Relaxed structures: Ta2Ni3

Films of Ta2Ni3 with (110) faces were cut to different thicknesses. Each has the bulk's composition, and bare surfaces. The in-plane lattice was held at the bulk's, and all atoms relaxed.

Ta2Ni3 (P4/nmm), relaxed in r2SCAN+rVV10:
{"group": "P4/nmm", "origin": 2, "cell": {"a": 3.133, "c": 13.576}, "sites": [["Ni", "2c", 0.25, 0.25, 0.1635], ["Ni", "2c", 0.25, 0.25, 0.5479], ["Ni", "2c", 0.25, 0.25, 0.7395], ["Ta", "2c", 0.25, 0.25, 0.356], ["Ta", "2c", 0.25, 0.25, 0.9322]]}

The (110) surface of Ta2Ni3 (P4/nmm), 4.4 Å film, relaxed in r2SCAN:
20
Lattice="13.6137 0 0 0 4.4443 0 0 0 15.2153" pbc="T T F"
Ta 8.769 1.111 6.508
Ta 4.844 3.333 6.508
Ta 0.923 1.111 6.566
Ni 6.094 1.111 6.629
Ni 11.504 1.111 6.553
Ni 2.11 3.333 6.553
Ni 7.52 3.333 6.629
Ta 12.691 3.333 6.566
Ni 3.565 1.111 6.669
Ni 10.049 3.333 6.669
Ni 10.049 1.111 8.546
Ni 3.565 3.333 8.546
Ni 7.52 1.111 8.586
Ta 12.691 1.111 8.649
Ta 0.923 3.333 8.649
Ni 6.094 3.333 8.586
Ni 2.11 1.111 8.662
Ta 4.844 1.111 8.707
Ta 8.769 3.333 8.707
Ni 11.504 3.333 8.662

The (110) surface of Ta2Ni3 (P4/nmm), 4.4 Å film, relaxed in PBEsol:
20
Lattice="13.5469 0 0 0 4.4301 0 0 0 15.2153" pbc="T T F"
Ta 8.731 1.108 6.514
Ta 4.816 3.323 6.514
Ta 0.909 1.108 6.564
Ni 6.065 1.108 6.627
Ni 11.448 1.108 6.556
Ni 2.099 3.323 6.556
Ni 7.482 3.323 6.627
Ta 12.638 3.323 6.564
Ni 3.542 1.108 6.663
Ni 10.005 3.323 6.663
Ni 7.482 1.108 8.588
Ni 10.005 1.108 8.552
Ni 3.542 3.323 8.552
Ni 6.065 3.323 8.588
Ni 2.099 1.108 8.659
Ta 4.816 1.108 8.701
Ta 12.638 1.108 8.651
Ta 0.909 3.323 8.651
Ta 8.731 3.323 8.701
Ni 11.448 3.323 8.659

The (110) surface of Ta2Ni3 (P4/nmm), 4.4 Å film, relaxed in r2SCAN+rVV10:
20
Lattice="13.5765 0 0 0 4.4302 0 0 0 15.2153" pbc="T T F"
Ta 8.746 1.108 6.504
Ta 4.831 3.323 6.504
Ta 0.92 1.108 6.564
Ni 6.078 1.108 6.632
Ni 11.472 1.108 6.555
Ni 2.104 3.323 6.555
Ni 7.499 3.323 6.632
Ta 12.656 3.323 6.564
Ni 3.553 1.108 6.672
Ni 10.023 3.323 6.672
Ni 10.023 1.108 8.543
Ni 3.553 3.323 8.543
Ni 7.499 1.108 8.584
Ni 6.078 3.323 8.584
Ni 2.104 1.108 8.661
Ta 4.831 1.108 8.711
Ta 12.656 1.108 8.652
Ta 0.92 3.323 8.652
Ta 8.746 3.323 8.711
Ni 11.472 3.323 8.661

The (110) surface of Ta2Ni3 (P4/nmm), 6.6 Å film, relaxed in r2SCAN:
30
Lattice="13.6137 0 0 0 4.4443 0 0 0 17.4305" pbc="T T F"
Ta 0.956 1.111 6.547
Ta 8.766 1.111 6.501
Ta 4.848 3.333 6.501
Ta 12.658 3.333 6.547
Ni 3.549 1.111 6.617
Ni 6.154 1.111 6.613
Ni 11.448 1.111 6.575
Ni 2.165 3.333 6.575
Ni 7.459 3.333 6.613
Ni 10.064 3.333 6.617
Ni 2.176 1.111 8.715
Ta 4.857 1.111 8.715
Ni 7.519 1.111 8.715
Ni 10.032 1.111 8.715
Ta 12.7 1.111 8.715
Ta 0.914 3.333 8.715
Ni 3.582 3.333 8.715
Ni 6.095 3.333 8.715
Ta 8.757 3.333 8.715
Ni 11.437 3.333 8.715
Ni 3.549 1.111 10.814
Ni 6.154 1.111 10.817
Ni 7.459 3.333 10.817
Ni 10.064 3.333 10.814
Ta 0.956 1.111 10.884
Ta 8.766 1.111 10.929
Ni 11.448 1.111 10.855
Ni 2.165 3.333 10.855
Ta 4.848 3.333 10.929
Ta 12.658 3.333 10.884

The (110) surface of Ta2Ni3 (P4/nmm), 6.6 Å film, relaxed in PBEsol:
30
Lattice="13.5469 0 0 0 4.4301 0 0 0 17.4305" pbc="T T F"
Ta 8.722 1.108 6.509
Ta 4.825 3.323 6.509
Ta 0.941 1.108 6.552
Ni 3.526 1.108 6.615
Ni 6.124 1.108 6.612
Ni 11.392 1.108 6.579
Ni 2.155 3.323 6.579
Ni 7.423 3.323 6.612
Ni 10.021 3.323 6.615
Ta 12.605 3.323 6.552
Ni 2.167 1.108 8.715
Ta 4.832 1.108 8.715
Ni 7.479 1.108 8.715
Ni 9.987 1.108 8.715
Ta 12.639 1.108 8.715
Ta 0.907 3.323 8.715
Ni 3.56 3.323 8.715
Ni 6.068 3.323 8.715
Ta 8.715 3.323 8.715
Ni 11.38 3.323 8.715
Ni 3.526 1.108 10.815
Ni 6.124 1.108 10.818
Ni 7.423 3.323 10.818
Ni 10.021 3.323 10.815
Ta 0.941 1.108 10.878
Ta 8.722 1.108 10.922
Ni 11.392 1.108 10.851
Ni 2.155 3.323 10.851
Ta 4.825 3.323 10.922
Ta 12.605 3.323 10.878

The (110) surface of Ta2Ni3 (P4/nmm), 6.6 Å film, relaxed in r2SCAN+rVV10:
30
Lattice="13.5765 0 0 0 4.4302 0 0 0 17.4305" pbc="T T F"
Ta 0.953 1.108 6.546
Ta 8.743 1.108 6.502
Ta 4.834 3.323 6.502
Ta 12.624 3.323 6.546
Ni 3.538 1.108 6.622
Ni 6.139 1.108 6.618
Ni 11.415 1.108 6.58
Ni 2.161 3.323 6.58
Ni 7.438 3.323 6.618
Ni 10.039 3.323 6.622
Ni 2.17 1.108 8.715
Ta 4.843 1.108 8.715
Ni 7.497 1.108 8.715
Ni 10.007 1.108 8.715
Ta 12.666 1.108 8.715
Ta 0.91 3.323 8.715
Ni 3.569 3.323 8.715
Ni 6.079 3.323 8.715
Ta 8.734 3.323 8.715
Ni 11.407 3.323 8.715
Ni 3.538 1.108 10.809
Ni 6.139 1.108 10.812
Ni 7.438 3.323 10.812
Ni 10.039 3.323 10.809
Ta 0.953 1.108 10.885
Ta 8.743 1.108 10.929
Ni 11.415 1.108 10.851
Ni 2.161 3.323 10.851
Ta 4.834 3.323 10.929
Ta 12.624 3.323 10.885

The (110) surface of Ta2Ni3 (P4/nmm), 8.9 Å film, relaxed in r2SCAN:
40
Lattice="13.6137 0 0 0 4.4443 0 0 0 19.6458" pbc="T T F"
Ta 8.769 1.111 6.493
Ta 4.844 3.333 6.493
Ta 0.946 1.111 6.554
Ni 3.549 1.111 6.623
Ni 6.137 1.111 6.606
Ni 11.466 1.111 6.559
Ni 2.147 3.333 6.559
Ni 7.476 3.333 6.606
Ni 10.065 3.333 6.623
Ta 12.668 3.333 6.554
Ni 10.047 1.111 8.646
Ni 3.566 3.333 8.646
Ni 2.197 1.111 8.739
Ta 4.848 1.111 8.709
Ni 7.49 1.111 8.691
Ta 12.705 1.111 8.693
Ta 0.909 3.333 8.693
Ni 6.124 3.333 8.691
Ta 8.765 3.333 8.709
Ni 11.417 3.333 8.739
Ta 8.765 1.111 10.937
Ni 11.417 1.111 10.907
Ni 2.197 3.333 10.907
Ta 4.848 3.333 10.937
Ta 0.909 1.111 10.952
Ni 3.566 1.111 11
Ni 6.124 1.111 10.955
Ni 7.49 3.333 10.955
Ni 10.047 3.333 11
Ta 12.705 3.333 10.952
Ni 7.476 1.111 13.04
Ni 10.065 1.111 13.023
Ni 3.549 3.333 13.023
Ni 6.137 3.333 13.04
Ni 2.147 1.111 13.087
Ta 12.668 1.111 13.091
Ta 0.946 3.333 13.091
Ni 11.466 3.333 13.087
Ta 4.844 1.111 13.153
Ta 8.769 3.333 13.153

The (110) surface of Ta2Ni3 (P4/nmm), 8.9 Å film, relaxed in PBEsol:
40
Lattice="13.5469 0 0 0 4.4301 0 0 0 19.6458" pbc="T T F"
Ta 8.727 1.108 6.505
Ta 4.82 3.323 6.505
Ta 0.932 1.108 6.562
Ni 3.526 1.108 6.625
Ni 6.108 1.108 6.608
Ni 11.411 1.108 6.565
Ni 2.136 3.323 6.565
Ni 7.439 3.323 6.608
Ni 10.021 3.323 6.625
Ta 12.615 3.323 6.562
Ni 2.186 1.108 8.745
Ta 4.824 1.108 8.712
Ni 7.451 1.108 8.696
Ni 10.003 1.108 8.657
Ta 12.643 1.108 8.696
Ta 0.903 3.323 8.696
Ni 3.544 3.323 8.657
Ni 6.096 3.323 8.696
Ta 8.723 3.323 8.712
Ni 11.361 3.323 8.745
Ta 0.903 1.108 10.949
Ni 6.096 1.108 10.95
Ta 8.723 1.108 10.934
Ni 11.361 1.108 10.901
Ni 2.186 3.323 10.901
Ta 4.824 3.323 10.934
Ni 7.451 3.323 10.95
Ta 12.643 3.323 10.949
Ni 3.544 1.108 10.988
Ni 10.003 3.323 10.988
Ni 7.439 1.108 13.037
Ni 10.021 1.108 13.021
Ni 3.526 3.323 13.021
Ni 6.108 3.323 13.037
Ni 2.136 1.108 13.08
Ta 4.82 1.108 13.141
Ta 12.615 1.108 13.084
Ta 0.932 3.323 13.084
Ta 8.727 3.323 13.141
Ni 11.411 3.323 13.08

The (110) surface of Ta2Ni3 (P4/nmm), 8.9 Å film, relaxed in r2SCAN+rVV10:
40
Lattice="13.5765 0 0 0 4.4302 0 0 0 19.6458" pbc="T T F"
Ta 8.746 1.108 6.496
Ta 4.831 3.323 6.496
Ta 0.943 1.108 6.557
Ni 3.537 1.108 6.632
Ni 6.122 1.108 6.614
Ni 11.433 1.108 6.565
Ni 2.144 3.323 6.565
Ni 7.455 3.323 6.614
Ni 10.04 3.323 6.632
Ta 12.633 3.323 6.557
Ni 10.022 1.108 8.649
Ni 3.554 3.323 8.649
Ni 2.192 1.108 8.745
Ta 4.835 1.108 8.714
Ni 7.468 1.108 8.695
Ta 12.67 1.108 8.696
Ta 0.906 3.323 8.696
Ni 6.109 3.323 8.695
Ta 8.742 3.323 8.714
Ni 11.385 3.323 8.745
Ta 0.906 1.108 10.949
Ta 8.742 1.108 10.932
Ni 11.385 1.108 10.901
Ni 2.192 3.323 10.901
Ta 4.835 3.323 10.932
Ta 12.67 3.323 10.949
Ni 3.554 1.108 10.996
Ni 6.109 1.108 10.951
Ni 7.468 3.323 10.951
Ni 10.022 3.323 10.996
Ni 7.455 1.108 13.032
Ni 10.04 1.108 13.014
Ni 3.537 3.323 13.014
Ni 6.122 3.323 13.032
Ni 2.144 1.108 13.081
Ta 4.831 1.108 13.149
Ta 12.633 1.108 13.088
Ta 0.943 3.323 13.088
Ta 8.746 3.323 13.149
Ni 11.433 3.323 13.081
